Relaxed structures from a DFT study of Mg on Si's site next to O on N's site in Si3N4 (P63/m); on the N site with 3 Si at a mean 1.74 Å

They can include metastable forms, forms that only their symmetry keeps from distorting, and reference structures, such as a clean host or a free molecule. Many lattices were held, and may come from another functional. Learned potentials proposed many of the starting structures, and made any amorphous part.

A supercell with the defect (1 Mg, 95 N, 1 O and 71 Si atoms, net moment 1 μB), relaxed in HSE06:
168
Lattice="0 -13.173 0 11.4082 -6.5865 0 -3.8027 6.5865 11.6245" pbc="T T T"
N 8.646 -15.375 0.724
Si 5.499 -14.675 0.729
Si 10.038 -14.34 0.723
Mg 2.411 -14.228 0.725
N 5.19 -12.971 0.718
N 1.389 -11.241 0.709
N 8.979 -11.214 0.721
Si -0.198 -10.517 0.725
Si 7.399 -10.503 0.728
N 0.01 -8.798 0.727
N 7.609 -8.792 0.725
N 4.823 -8.731 0.725
Si 1.592 -8.107 0.73
Si 9.209 -8.126 0.728
Si 6.245 -7.744 0.73
N 1.401 -6.385 0.725
N 9.036 -6.394 0.727
N 5.203 -4.719 0.731
Si 3.629 -4.024 0.732
N 3.961 -2.313 0.713
N 0.906 -2.244 0.716
N 10.406 -17.591 2.185
Si 7.85 -15.869 2.184
N 6.284 -15.123 2.189
N 9.989 -13.387 2.168
Si 5.156 -12.007 2.183
Si 9.815 -11.659 2.176
Si 2.228 -11.619 2.229
N 6.581 -11.005 2.172
N 3.816 -10.927 2.167
Si 4.022 -9.228 2.181
N 10.006 -8.58 2.198
N 2.429 -8.544 2.182
N 6.23 -6.811 2.194
Si 1.367 -5.437 2.183
Si 9.008 -5.449 2.184
Si 6.042 -5.096 2.19
N -0.009 -4.413 2.209
N 2.799 -4.445 2.179
N 7.625 -4.406 2.182
Si 0.201 -2.68 2.162
N 2.459 -13.247 2.367
N 8.639 -15.362 3.638
Si 5.405 -14.68 3.623
Si 10.024 -14.32 3.624
N 5.235 -12.96 3.634
N 8.97 -11.214 3.625
Si -0.213 -10.477 3.646
Si 7.388 -10.507 3.627
N -0.007 -8.764 3.638
N 4.818 -8.743 3.641
Si 1.591 -8.107 3.638
Si 9.193 -8.117 3.641
Si 6.235 -7.749 3.647
N 1.412 -6.383 3.637
N 9.023 -6.387 3.643
N 5.189 -4.619 3.627
Si 3.6 -3.916 3.621
N 1.021 -2.182 3.634
N 3.808 -2.192 3.554
Si 2.406 -1.116 3.645
N 1.382 -11.112 3.667
N 7.602 -8.794 3.651
Si 5.182 -12.017 5.085
Si 2.206 -11.652 5.093
N 3.802 -10.977 5.088
N 6.58 -10.992 5.085
Si 4.011 -9.261 5.086
N 2.428 -8.549 5.094
N -1.414 -6.785 5.072
N 6.203 -6.789 5.092
Si 1.381 -5.427 5.081
Si 8.991 -5.431 5.09
Si -1.592 -5.058 5.073
Si 6.017 -5.066 5.087
N 0 -4.39 5.095
N 2.79 -4.408 5.076
N 7.607 -4.393 5.087
Si 0.216 -2.671 5.08
Si 7.815 -2.679 5.084
N -1.376 -1.974 5.095
N 6.228 -1.973 5.077
N 2.381 -0.205 5.132
N -1.022 2.187 5.097
N 8.62 -15.343 6.534
N 5.214 -12.969 6.536
N 8.973 -11.196 6.523
Si -0.208 -10.495 6.549
Si 7.388 -10.49 6.531
N 4.817 -8.757 6.54
N 7.604 -8.776 6.546
Si 1.593 -8.1 6.541
Si 9.199 -8.104 6.542
Si -1.387 -7.739 6.51
Si 6.223 -7.737 6.542
N 1.41 -6.377 6.537
N 9.027 -6.375 6.548
N 5.178 -4.613 6.537
Si 3.592 -3.91 6.531
N 1.018 -2.184 6.547
N 3.799 -2.195 6.519
Si 5.391 -1.52 6.529
N 1.373 -11.196 6.554
N -0.002 -8.775 6.565
Si 2.413 -1.155 6.555
Si 5.182 -12.022 7.988
N 3.8 -10.98 7.993
N 6.58 -10.993 7.984
Si 4.014 -9.266 7.989
N 2.422 -8.556 8
N -1.412 -6.783 7.952
N 6.198 -6.785 7.991
Si 1.379 -5.426 7.985
Si -1.596 -5.051 7.966
Si 6.017 -5.06 7.989
N -0.003 -4.392 7.997
N 2.782 -4.413 7.984
N 7.61 -4.382 7.989
Si 0.208 -2.675 7.993
Si 7.812 -2.664 7.992
N -1.375 -1.973 7.995
N 6.223 -1.974 7.981
N 2.39 -0.205 8.007
Si -2.418 1.162 7.998
Si 2.21 1.519 7.997
N -1.016 2.198 8.011
Si 7.377 -10.481 9.433
N 4.838 -8.776 9.434
N 7.604 -8.773 9.446
Si -1.402 -7.73 9.38
Si 6.226 -7.736 9.44
N 1.406 -6.373 9.444
N -2.436 -4.575 9.412
N 5.169 -4.629 9.438
Si 3.593 -3.918 9.436
N 1.016 -2.173 9.446
N 3.795 -2.206 9.421
Si -2.21 -1.521 9.444
Si 5.383 -1.529 9.434
Si 2.426 -1.164 9.444
N -2.384 0.202 9.443
N 5.216 0.199 9.438
Si 1.611 -8.089 9.455
N 1.384 1.983 9.459
Si -0.206 2.672 9.469
N -2.796 4.439 9.451
N -0.008 -8.754 9.555
O -1.395 -6.651 10.663
Si 5.198 -12.036 10.897
N 3.818 -10.991 10.896
N 6.595 -11.005 10.892
Si 4.049 -9.282 10.891
N 2.481 -8.534 10.886
N 6.188 -6.804 10.898
Si 1.393 -5.422 10.895
Si 6.008 -5.078 10.89
Si -1.59 -4.972 10.851
N 0.013 -4.379 10.896
N 2.789 -4.412 10.895
N 7.593 -4.417 10.853
Si 0.221 -2.656 10.904
Si 7.788 -2.692 10.92
N -1.377 -1.982 10.9
N 6.196 -1.996 10.876
N 2.425 -0.222 10.891
Si -2.436 1.148 10.897
Si 2.236 1.493 10.896
N -1.008 2.146 10.906
